Relaxed structures: C2/c SrAl4O7(110) on Fd-3m Si(100)

2 cells of SrAl4O7(110) on 6 of Si(100), with [1-12] along [01-3]; the film is strained by +4.1% and −0.3% in the plane and −1.3% along its normal. The learned potential PET-MAD placed the film on the substrate, for up to three pairs of terminations. DFT then relaxed up to 6 Å on each side of the interface, with the rest of the substrate held and the rest of the film rigid, and the same atoms of each slab alone.

The interface (48 Al, 12 H, 84 O, 102 Si and 12 Sr atoms), relaxed in r2SCAN+rVV10:
258
Lattice="3.8403 7.6806 0 -7.6806 7.6806 0 0 0 60.48" pbc="T T F"
H -1.918 5.5 7.791
H 1.923 5.5 7.791
H -5.758 9.34 7.791
H -1.918 9.34 7.791
H 1.923 9.34 7.791
H -1.918 13.18 7.791
H -1.926 3.691 8.941
H -5.766 7.531 8.941
H -1.926 7.531 8.941
H 1.915 7.531 8.941
H -5.766 11.371 8.941
H -1.926 11.371 8.941
Si -1.92 2.223 9.165
Si -5.761 6.063 9.165
Si -1.92 6.063 9.165
Si 1.92 6.063 9.165
Si -5.761 9.904 9.165
Si -1.92 9.904 9.165
Si -0.001 1.896 10.456
Si -3.842 5.736 10.456
Si -0.001 5.736 10.456
Si -3.842 9.576 10.456
Si -0.001 9.576 10.456
Si -3.842 13.416 10.456
Si 0 3.818 11.813
Si -3.84 7.658 11.813
Si 0 7.658 11.813
Si -3.84 11.499 11.813
Si 0 11.499 11.813
Si -3.84 15.339 11.813
Si -1.921 3.842 13.169
Si 1.92 3.842 13.169
Si -5.761 7.683 13.169
Si -1.921 7.683 13.169
Si 1.92 7.683 13.169
Si -1.921 11.523 13.169
Si -1.92 1.92 14.523
Si -5.76 5.76 14.523
Si -1.92 5.76 14.523
Si 1.92 5.76 14.523
Si -5.76 9.601 14.523
Si -1.92 9.601 14.523
Si 0 1.92 15.881
Si -3.84 5.76 15.881
Si 0 5.76 15.881
Si -3.84 9.601 15.881
Si 0 9.601 15.881
Si -3.84 13.441 15.881
Si 0 0 17.239
Si -3.84 3.84 17.239
Si 0 3.84 17.239
Si -3.84 7.681 17.239
Si 0 7.681 17.239
Si -3.84 11.521 17.239
Si -1.92 3.84 18.596
Si 1.92 3.84 18.596
Si -5.76 7.681 18.596
Si -1.92 7.681 18.596
Si 1.92 7.681 18.596
Si -1.92 11.521 18.596
Si -1.92 1.92 19.954
Si -5.76 5.76 19.954
Si -1.92 5.76 19.954
Si 1.92 5.76 19.954
Si -5.76 9.601 19.954
Si -1.92 9.601 19.954
Si 0 1.92 21.312
Si -3.84 5.76 21.312
Si 0 5.76 21.312
Si -3.84 9.601 21.312
Si 0 9.601 21.312
Si -3.84 13.441 21.312
Si 0 0 22.67
Si -3.84 3.84 22.67
Si 0 3.84 22.67
Si -3.84 7.681 22.67
Si 0 7.681 22.67
Si -3.84 11.521 22.67
Si -1.92 3.84 24.027
Si 1.92 3.84 24.027
Si -5.76 7.681 24.027
Si -1.92 7.681 24.027
Si 1.92 7.681 24.027
Si -1.92 11.521 24.027
Si -1.92 1.92 25.385
Si -5.76 5.76 25.385
Si -1.92 5.76 25.385
Si 1.92 5.76 25.385
Si -5.76 9.601 25.385
Si -1.92 9.601 25.385
Si -3.829 5.797 26.724
Si 0.006 9.547 26.678
Si -3.859 9.693 26.711
Si 0.002 1.901 26.813
Si 0.002 5.624 26.754
Si -3.847 13.471 26.791
Si -3.764 3.796 27.964
Si -0.036 7.592 27.966
Si -3.94 7.789 28.013
Si 3.804 7.681 28.231
Si -3.821 11.563 28.164
Si 0.036 3.758 28.286
Si -1.971 7.803 29.216
Si -1.776 11.472 29.345
Si 1.741 7.704 29.473
Si -2.016 3.723 29.554
Si -5.743 7.78 29.582
Si -5.654 11.423 29.668
Si -2.505 5.872 30.389
Si -4.938 5.735 30.513
Si -1.475 9.563 30.687
Si 2.043 5.828 30.816
Si 0.886 9.467 30.817
Si -6.049 9.557 31.176
O 0.713 5.606 32.132
O -5.458 5.517 32.186
Al -1.152 6.085 32.344
Al -3.42 13.835 32.296
O 1.223 9.174 32.468
O -4.924 9.313 32.483
Sr -0.745 2.977 33.029
Sr -2.883 10.716 33.138
O -2.217 4.991 33.273
O -4.236 12.683 33.346
Al -3.972 5.298 33.401
O -0.999 7.449 33.48
O -6.913 7.478 33.461
Al 1.755 5.319 33.618
Al -5.295 8.22 33.811
Al 0.564 8.268 33.843
O -3.972 6.99 34.032
O 1.766 6.985 34.27
O -0.822 11.696 34.34
O 1.031 4.01 34.462
Al -2.349 7.556 34.703
Al 3.399 7.593 34.8
O -0.806 1.595 35.04
O -2.742 9.224 35.026
O 0.166 9.057 35.338
O -5.622 8.984 35.35
Al -0.226 10.721 35.649
Al -6.005 10.651 35.701
O -1.868 6.643 36.082
O -3.753 14.311 36.118
O -2.452 3.653 36.219
O -4.374 11.299 36.208
Al -1.203 2.391 36.537
Al -3.103 10.04 36.524
O 0.435 3.047 37.008
Al -2.36 5.261 36.998
O -1.49 10.77 36.951
Al -4.278 12.918 37.002
Sr -5.624 7.485 37.442
Sr 0.136 7.485 37.442
O -3.969 5.464 37.693
O 1.792 5.464 37.693
O -3.666 9.095 37.844
O 2.094 9.095 37.844
Al 0.52 4.351 38.235
O -1.087 5.085 38.223
Al -1.4 12.032 38.235
O -3.007 12.765 38.223
O -7.278 7.889 39.428
O -1.518 7.889 39.428
Al -3.124 8.622 39.416
Al 2.636 8.622 39.416
O 1.061 3.878 39.807
O -0.859 11.558 39.807
O -4.396 7.509 39.959
O 1.364 7.509 39.959
Sr -2.742 5.489 40.21
Sr -4.662 13.169 40.21
O -1.11 2.221 40.672
Al -6.004 7.731 40.654
Al -0.243 7.731 40.654
O -3.03 9.901 40.672
Al 0.509 2.923 41.129
Al -1.411 10.604 41.129
O -5.915 9.341 41.453
O -0.155 9.341 41.453
O -0.767 6.377 41.595
O -2.687 14.058 41.595
Al -4.29 9.996 41.965
Al 1.471 9.996 41.965
O -2.726 3.999 42.233
O -4.646 11.679 42.233
O 0.152 3.721 42.635
O -1.768 11.401 42.635
Al -0.204 5.404 42.902
Al -2.124 13.085 42.902
O -3.727 9.023 43.273
O 2.033 9.023 43.273
O -4.339 6.059 43.415
O 1.422 6.059 43.415
Al -3.083 4.796 43.738
Al -5.003 12.477 43.738
O -1.464 5.498 44.196
Al -4.25 7.668 44.213
Al 1.51 7.668 44.213
O -3.384 13.179 44.196
Sr 0.167 2.231 44.658
Sr -1.753 9.912 44.658
O -5.858 7.891 44.909
O -0.097 7.891 44.909
O -3.635 3.842 45.061
O -5.556 11.522 45.061
O -2.976 7.511 45.44
O 2.785 7.511 45.44
Al -1.37 6.778 45.451
Al -3.29 14.459 45.451
O -1.487 2.635 46.644
Al -3.093 3.368 46.633
O -3.407 10.315 46.644
Al -5.013 11.049 46.633
O -0.828 6.305 47.023
O -2.748 13.985 47.023
O -6.285 9.936 47.176
O -0.525 9.936 47.176
Sr -4.631 7.916 47.426
Sr 1.13 7.916 47.426
Al -0.209 2.489 47.871
O -3.009 4.641 47.894
Al -2.13 10.169 47.871
O -4.929 12.321 47.894
Al -1.389 5.343 48.335
Al -3.309 13.024 48.335
O -0.129 4.094 48.661
O -2.05 11.775 48.661
O -0.734 1.155 48.842
O -2.654 8.835 48.842
Al -4.272 4.749 49.201
Al 1.489 4.749 49.201
O -4.628 6.444 49.433
O 1.133 6.444 49.433
O -1.759 6.151 49.827
O -3.679 13.832 49.827
Al -2.075 7.826 50.106
Al 3.685 7.826 50.106
O -3.722 3.76 50.502
O -5.642 11.44 50.502
O -6.258 8.49 50.742
O -0.497 8.49 50.742
Al -5.067 7.09 51.013
Al 0.693 7.09 51.013
O -3.376 7.864 51.413
O 2.385 7.864 51.413
Al -6.191 10.144 51.515
Al -0.431 10.144 51.515
Sr -1.739 4.836 51.937
Sr -3.659 12.516 51.937
O -0.144 2.68 52.139
O -2.064 10.36 52.139
O -5.594 6.056 52.231
O 0.166 6.056 52.231
Al -1.483 1.666 52.281
Al -3.403 9.347 52.281
O -4.859 10.084 52.675
O 0.901 10.084 52.675

The strained slab of C2/c SrAl4O7(110) alone (48 Al, 84 O and 12 Sr atoms), relaxed in r2SCAN+rVV10:
144
Lattice="3.8403 7.6806 0 -7.6806 7.6806 0 0 0 33.6" pbc="T T F"
O 0.349 5.308 6.562
O -1.571 12.989 6.562
Al -1.105 6.032 6.971
O -4.659 9.303 7.002
O 1.102 9.303 7.001
Al -3.025 13.713 6.971
O -2.448 5.026 7.092
O -4.368 12.707 7.092
Sr -0.872 2.882 7.31
Sr -2.792 10.563 7.311
Al -4.081 5.242 7.724
Al 1.679 5.242 7.724
O -6.89 7.52 7.826
O -1.129 7.52 7.826
Al -5.198 8.289 8.227
Al 0.562 8.289 8.227
O -4.008 6.893 8.504
O 1.752 6.893 8.504
O 1.135 3.945 8.739
O -0.785 11.626 8.739
Al -2.429 7.563 9.129
Al 3.331 7.563 9.129
O -0.821 1.557 9.406
O -2.741 9.238 9.406
O -5.632 8.94 9.802
O 0.128 8.94 9.801
Al -5.988 10.633 10.036
Al -0.228 10.633 10.036
O -1.845 6.549 10.389
O -3.765 14.23 10.389
O -2.447 3.61 10.567
O -4.368 11.291 10.567
Al -1.189 2.363 10.901
Al -3.109 10.043 10.901
O 0.433 3.059 11.341
O -1.488 10.74 11.341
Al -2.368 5.214 11.362
Al -4.288 12.895 11.362
Sr -5.628 7.467 11.808
Sr 0.132 7.467 11.808
O -3.973 5.447 12.059
O 1.788 5.447 12.059
O -3.671 9.078 12.211
O 2.09 9.078 12.211
Al 0.516 4.333 12.601
O -1.091 5.067 12.59
Al -1.405 12.014 12.601
O -3.011 12.747 12.59
O -7.282 7.871 13.794
O -1.522 7.871 13.794
Al -3.128 8.604 13.783
Al 2.632 8.604 13.783
O 1.057 3.86 14.173
O -0.863 11.54 14.173
O -4.4 7.491 14.325
O 1.36 7.491 14.325
Sr -2.746 5.471 14.576
Sr -4.666 13.152 14.576
O -1.114 2.203 15.038
Al -6.008 7.714 15.021
Al -0.248 7.714 15.021
O -3.034 9.883 15.038
Al 0.505 2.905 15.496
Al -1.415 10.586 15.496
O -5.919 9.323 15.819
O -0.159 9.323 15.819
O -0.771 6.359 15.961
O -2.691 14.04 15.961
Al -4.294 9.978 16.332
Al 1.467 9.978 16.332
O -2.73 3.981 16.599
O -4.65 11.662 16.599
O 0.148 3.703 17.001
O -1.772 11.383 17.001
Al -0.208 5.386 17.269
Al -2.129 13.067 17.269
O -3.731 9.005 17.639
O 2.029 9.005 17.639
O -4.343 6.041 17.781
O 1.417 6.041 17.781
Al -3.087 4.778 18.105
Al -5.007 12.459 18.105
O -1.468 5.48 18.562
Al -4.255 7.651 18.58
Al 1.506 7.651 18.58
O -3.388 13.161 18.562
Sr 0.163 2.214 19.024
Sr -1.757 9.894 19.024
O -5.862 7.873 19.275
O -0.102 7.873 19.275
O -3.64 3.824 19.427
O -5.56 11.504 19.427
Al -1.374 6.76 19.817
O -2.98 7.494 19.806
O 2.781 7.494 19.806
Al -3.294 14.441 19.817
O -1.491 2.617 21.01
Al -3.098 3.35 20.999
O -3.411 10.297 21.01
Al -5.018 11.031 20.999
O -0.832 6.287 21.39
O -2.752 13.967 21.39
O -6.29 9.918 21.542
O -0.529 9.918 21.542
Sr -4.635 7.898 21.793
Sr 1.126 7.898 21.793
Al -0.213 2.471 22.237
Al -2.134 10.151 22.237
O -3.013 4.623 22.261
O -4.933 12.303 22.261
Al -1.393 5.325 22.701
Al -3.313 13.006 22.701
O -0.134 4.076 23.027
O -2.054 11.757 23.027
O -0.738 1.137 23.208
O -2.658 8.818 23.208
Al -4.276 4.731 23.567
Al 1.485 4.731 23.567
O -4.632 6.426 23.799
O 1.129 6.426 23.799
O -1.763 6.133 24.193
O -3.683 13.814 24.193
Al -2.079 7.808 24.473
Al 3.681 7.808 24.473
O -3.726 3.742 24.869
O -5.646 11.422 24.869
O -6.262 8.473 25.108
O -0.502 8.473 25.108
Al -5.071 7.072 25.379
Al 0.689 7.072 25.379
O -3.38 7.846 25.779
O 2.381 7.846 25.779
Al -6.196 10.127 25.881
Al -0.435 10.127 25.881
Sr -1.743 4.818 26.303
Sr -3.663 12.499 26.303
O -0.148 2.662 26.505
O -2.069 10.342 26.505
Al -1.487 1.648 26.647
O -5.598 6.039 26.598
O 0.162 6.039 26.598
Al -3.407 9.329 26.647
O -4.863 10.066 27.041
O 0.897 10.066 27.041
